Relaxed structures: P63/m LaBr3(10-10) on P63/mmc GaS(0001)

2 cells of LaBr3(10-10) on 7 of GaS(0001), with [0001] along [5-4-10]; the film is strained by +4.8% and +2.8% in the plane and −3.9% along its normal. The learned potential PET-MAD placed the film on the substrate, for up to three pairs of terminations. DFT then relaxed up to 6 Å on each side of the interface, with the rest of the substrate held and the rest of the film rigid, and the same atoms of each slab alone.

The interface (36 Br, 42 Ga, 12 La and 42 S atoms), relaxed in r2SCAN+rVV10:
132
Lattice="-1.7892 9.2969 0 -7.1568 -6.198 0 0 0 56" pbc="T T F"
S -7.157 -4.129 7.159
S -5.368 -1.03 7.159
S -1.789 -1.03 7.159
S -7.157 2.069 7.159
S -3.578 2.069 7.159
S -5.367 5.168 7.159
S -1.789 5.168 7.159
Ga -7.157 -2.063 8.24
Ga -3.579 -2.063 8.24
Ga -5.368 1.036 8.24
Ga -1.789 1.036 8.24
Ga -7.157 4.135 8.24
Ga -3.579 4.135 8.24
Ga -1.789 7.234 8.24
Ga -7.155 -2.067 10.685
Ga -3.576 -2.066 10.685
Ga -5.366 1.032 10.685
Ga -1.787 1.032 10.685
Ga -7.155 4.131 10.685
Ga -3.576 4.131 10.685
Ga -1.787 7.23 10.685
S -7.157 -4.132 11.762
S -5.368 -1.033 11.762
S -1.789 -1.033 11.762
S -7.157 2.066 11.762
S -3.578 2.066 11.762
S -5.368 5.165 11.762
S -1.789 5.165 11.762
S -7.157 -2.066 14.913
S -3.578 -2.066 14.913
S -5.368 1.033 14.913
S -1.789 1.033 14.913
S -7.157 4.132 14.913
S -3.578 4.132 14.913
S -1.789 7.231 14.913
Ga -7.157 -4.132 15.987
Ga -5.368 -1.033 15.987
Ga -1.789 -1.033 15.987
Ga -7.157 2.066 15.987
Ga -3.578 2.066 15.987
Ga -5.368 5.165 15.987
Ga -1.789 5.165 15.987
Ga -7.157 -4.132 18.424
Ga -5.368 -1.033 18.424
Ga -1.789 -1.033 18.424
Ga -7.157 2.066 18.424
Ga -3.578 2.066 18.424
Ga -5.368 5.165 18.424
Ga -1.789 5.165 18.424
S -7.157 -2.066 19.497
S -3.578 -2.066 19.497
S -5.368 1.033 19.497
S -1.789 1.033 19.497
S -7.157 4.132 19.497
S -3.578 4.132 19.497
S -1.789 7.231 19.497
S -7.157 -4.132 22.648
S -5.368 -1.033 22.648
S -1.789 -1.033 22.648
S -7.157 2.066 22.648
S -3.578 2.066 22.648
S -5.368 5.165 22.648
S -1.789 5.165 22.648
Ga -7.157 -2.066 23.726
Ga -3.578 -2.064 23.721
Ga -5.367 1.034 23.723
Ga -1.788 1.032 23.724
Ga -7.159 4.135 23.714
Ga -3.573 4.13 23.711
Ga -1.794 7.23 23.72
Ga -7.165 4.138 26.143
Ga -3.553 4.122 26.138
Ga -7.158 -2.069 26.17
Ga -3.575 -2.065 26.16
Ga -5.366 1.037 26.162
Ga -1.782 1.029 26.164
Ga -1.803 7.224 26.158
S -7.155 -4.135 27.244
S -5.364 -1.031 27.236
S -7.173 2.075 27.201
S -3.57 2.067 27.231
S -5.346 5.144 27.194
S -1.788 5.164 27.247
S -1.793 -1.035 27.25
Br -5.716 1.332 30.247
Br -4.91 -3.279 30.266
Br -2.626 1.95 31.51
Br -3.552 6.577 31.497
La -4.387 -0.804 31.93
La -5.282 3.85 31.928
Br -8.335 3.244 32.049
Br -7.452 -1.377 32.065
Br -4.764 -3.292 33.838
Br -5.655 1.369 33.83
La -0.745 2.308 33.911
La -1.644 6.954 33.912
Br -2.377 -0.423 34.198
Br -3.28 4.23 34.203
Br -7.19 -1.341 35.604
Br -8.084 3.308 35.604
Br -1.962 2.066 36.762
Br -2.857 6.714 36.762
Br -5.853 -3.49 38.173
Br -6.747 1.158 38.173
La -0.325 -0.025 38.444
La -1.219 4.623 38.444
Br -3.462 -0.632 38.698
Br -4.356 4.017 38.698
Br -1.67 2.129 40.301
Br -2.565 6.777 40.301
La -3.909 -3.126 40.559
La -4.803 1.523 40.559
Br -6.438 -1.206 40.833
Br -7.333 3.442 40.833
Br -3.164 -0.566 42.24
Br -4.059 4.083 42.24
Br -5.093 -3.357 43.398
Br -5.988 1.291 43.398
Br -2.742 1.918 44.81
Br -3.637 6.566 44.81
La -4.375 -0.808 45.073
La -5.269 3.84 45.073
Br -7.505 -1.407 45.238
Br -8.399 3.241 45.238
Br -4.846 -3.305 46.933
Br -5.74 1.343 46.933
La -0.744 2.308 47.115
La -1.638 6.957 47.115
Br -2.476 -0.443 47.465
Br -3.37 4.206 47.465
Br -7.482 -1.394 48.869
Br -8.377 3.254 48.869

The strained slab of P63/m LaBr3(10-10) alone (36 Br and 12 La atoms), relaxed in r2SCAN+rVV10:
48
Lattice="-1.7892 9.2969 0 -7.1568 -6.198 0 0 0 32" pbc="T T F"
Br -4.798 -3.298 6.632
Br -5.693 1.351 6.632
Br -2.649 1.936 8.04
Br -3.544 6.584 8.04
La -4.386 -0.809 8.386
La -5.281 3.84 8.386
Br -7.437 -1.395 8.565
Br -8.332 3.253 8.565
Br -4.78 -3.293 10.263
Br -5.675 1.355 10.263
La -0.751 2.303 10.429
La -1.646 6.951 10.429
Br -2.383 -0.424 10.69
Br -3.278 4.224 10.69
Br -7.188 -1.343 12.103
Br -8.083 3.305 12.103
Br -1.96 2.063 13.261
Br -2.855 6.712 13.261
Br -5.851 -3.493 14.671
Br -6.746 1.156 14.671
La -0.323 -0.028 14.943
La -1.218 4.621 14.943
Br -3.46 -0.634 15.196
Br -4.355 4.014 15.196
Br -1.669 2.126 16.799
Br -2.563 6.775 16.799
La -3.907 -3.128 17.058
La -4.802 1.521 17.058
Br -6.437 -1.208 17.331
Br -7.331 3.44 17.331
Br -3.162 -0.568 18.739
Br -4.057 4.08 18.739
Br -5.091 -3.36 19.897
Br -5.986 1.289 19.897
Br -2.741 1.916 21.309
Br -3.635 6.564 21.309
La -4.373 -0.81 21.572
La -5.268 3.838 21.572
Br -7.503 -1.409 21.737
Br -8.398 3.239 21.737
Br -4.844 -3.308 23.432
Br -5.739 1.341 23.432
La -0.742 2.306 23.613
La -1.637 6.955 23.613
Br -2.474 -0.445 23.964
Br -3.369 4.203 23.964
Br -7.481 -1.396 25.368
Br -8.375 3.252 25.368
